Relaxed structures: P-3m1 SiTe2(01-11) on Fm-3m Au(100)

4 cells of SiTe2(01-11) on 13 of Au(100), with [10-1-1] along [01-2]; the film is strained by +0.8% and −4.4% in the plane and +2.3% along its normal. The learned potential PET-MAD placed the film on the substrate, for up to three pairs of terminations. DFT then relaxed up to 6 Å on each side of the interface, with the rest of the substrate held and the rest of the film rigid, and the same atoms of each slab alone.

The interface (78 Au, 16 Si and 32 Te atoms), relaxed in r2SCAN+rVV10:
126
Lattice="2.9074 8.722 0 -11.6294 2.9074 0 0 0 35.84" pbc="T T F"
Au -4.358 1.448 6.689
Au -1.451 1.448 6.689
Au -10.173 4.355 6.689
Au -7.266 4.355 6.689
Au -4.358 4.355 6.689
Au -1.451 4.355 6.689
Au -10.173 7.262 6.689
Au -7.266 7.262 6.689
Au -4.358 7.262 6.689
Au -1.451 7.262 6.689
Au 1.456 7.262 6.689
Au -7.266 10.17 6.689
Au -4.358 10.17 6.689
Au -8.721 2.9 8.726
Au -5.814 2.9 8.726
Au -2.906 2.9 8.726
Au 0.001 2.9 8.726
Au -8.721 5.807 8.726
Au -5.814 5.807 8.726
Au -2.906 5.807 8.726
Au 0.001 5.807 8.726
Au -8.721 8.715 8.726
Au -5.814 8.715 8.726
Au -2.906 8.715 8.726
Au 0.001 8.715 8.726
Au -8.721 11.622 8.726
Au -4.354 1.457 10.794
Au -1.447 1.457 10.794
Au -10.169 4.364 10.794
Au -7.262 4.364 10.794
Au -4.354 4.364 10.794
Au -1.447 4.364 10.794
Au -10.169 7.271 10.794
Au -7.262 7.271 10.794
Au -4.354 7.271 10.794
Au -1.447 7.271 10.794
Au 1.46 7.271 10.794
Au -7.262 10.179 10.794
Au -4.354 10.179 10.794
Au -8.716 2.902 12.84
Au -8.706 5.819 12.849
Au -8.729 8.741 12.836
Au 0.007 8.742 12.843
Au -0.004 0.02 12.873
Au -5.779 2.916 12.855
Au -2.905 2.914 12.881
Au 0.01 2.902 12.854
Au -5.811 5.821 12.857
Au -2.883 5.809 12.865
Au -0.019 5.804 12.861
Au -5.792 8.728 12.859
Au -2.906 8.718 12.858
Au -4.339 1.443 14.95
Au -10.126 4.359 14.919
Au -7.244 4.358 14.908
Au -10.175 7.264 14.896
Au -7.27 7.298 14.899
Au -4.358 7.273 14.932
Au -1.468 7.273 14.935
Au 1.413 7.283 14.899
Au -7.282 10.188 14.912
Au -4.352 10.183 14.909
Au -1.43 1.46 14.965
Au -1.449 4.338 14.974
Au -4.312 4.365 14.953
Au -5.835 2.897 16.935
Au -5.752 5.848 16.933
Au -8.805 8.72 16.886
Au -8.708 2.935 16.961
Au 0.111 2.893 16.965
Au -8.666 5.824 17.029
Au -0.027 5.788 17.028
Au -0.025 8.661 16.958
Au -5.903 8.777 17.037
Au -2.962 8.752 16.998
Au -11.586 2.899 17.054
Au -2.764 2.865 17.111
Au -2.937 5.844 17.057
Te -4.687 3.138 19.343
Si -4.158 5.789 19.424
Te -6.955 6.017 19.373
Si -1.901 2.868 19.537
Te -1.409 5.526 19.503
Si -6.349 8.683 19.528
Te -9.038 8.93 19.513
Te 0.404 8.942 19.544
Te 0.743 2.61 19.635
Si -11.412 2.862 19.566
Te -3.635 8.419 19.612
Te -8.722 2.604 19.658
Te -4.383 5.646 22.135
Te -2.235 2.777 22.182
Te -6.553 8.534 22.194
Te -8.757 11.469 22.221
Si -9.01 2.445 22.628
Si 0.427 2.459 22.628
Si -1.751 5.371 22.649
Si -3.915 8.257 22.628
Te -6.322 2.136 22.781
Te -8.515 5.05 22.784
Te 0.933 5.065 22.793
Te -1.234 7.964 22.806
Te 0.096 2.232 25.262
Te -2.084 5.139 25.262
Te -4.265 8.046 25.262
Te -6.445 10.954 25.262
Si -6.767 1.936 25.526
Si -8.947 4.843 25.526
Si 0.502 4.843 25.526
Si -1.679 7.751 25.526
Te -3.844 1.608 25.661
Te -6.025 4.515 25.661
Te -8.205 7.422 25.661
Te 1.244 7.422 25.661
Si -3.511 1.085 28.125
Si -5.692 3.993 28.125
Si -7.872 6.9 28.125
Si 1.576 6.9 28.125
Te -7.271 2.051 28.312
Te -9.451 4.959 28.312
Te -0.002 4.959 28.312
Te -2.183 7.866 28.312
Te -1.378 0.412 29.239
Te -3.559 3.319 29.239
Te -5.739 6.227 29.239
Te -7.92 9.134 29.239

The strained slab of P-3m1 SiTe2(01-11) alone (16 Si and 32 Te atoms), relaxed in r2SCAN+rVV10:
48
Lattice="2.9074 8.722 0 -11.6294 2.9074 0 0 0 24" pbc="T T F"
Te -8.585 9.805 6.602
Te -2.228 0.941 6.727
Te -4.549 3.708 6.758
Te -6.838 6.523 6.857
Te -4.557 10.051 7.12
Te -2.783 7.636 7.22
Te -0.973 5.259 7.789
Si -4.601 5.972 7.777
Si -6.595 8.837 7.754
Si -0.112 0.277 7.903
Si -2.385 3.165 7.854
Te -10.252 5.139 7.915
Te -4.485 5.604 10.292
Te -6.741 8.503 10.277
Te -2.265 2.692 10.351
Te 2.724 8.472 10.392
Si 0.494 2.394 10.588
Si -1.722 5.329 10.633
Te -6.425 2.098 10.842
Si -9.078 2.388 10.8
Si -3.993 8.228 10.805
Te 0.907 4.99 10.935
Te -1.341 7.931 10.872
Te -8.527 4.971 10.987
Te 0.025 2.197 13.376
Te -2.156 5.104 13.376
Te -4.337 8.012 13.376
Te -6.517 10.919 13.376
Si -6.839 1.901 13.64
Si -9.019 4.809 13.64
Si 0.43 4.809 13.64
Si -1.751 7.716 13.64
Te -3.916 1.573 13.775
Te -6.097 4.48 13.775
Te -8.277 7.388 13.775
Te 1.172 7.388 13.775
Si -3.583 1.05 16.239
Si -5.764 3.958 16.239
Si -7.944 6.865 16.239
Si 1.505 6.865 16.239
Te -7.342 2.017 16.426
Te -9.523 4.924 16.426
Te -0.074 4.924 16.426
Te -2.254 7.831 16.426
Te -1.45 0.377 17.353
Te -3.63 3.284 17.353
Te -5.811 6.192 17.353
Te -7.992 9.099 17.353
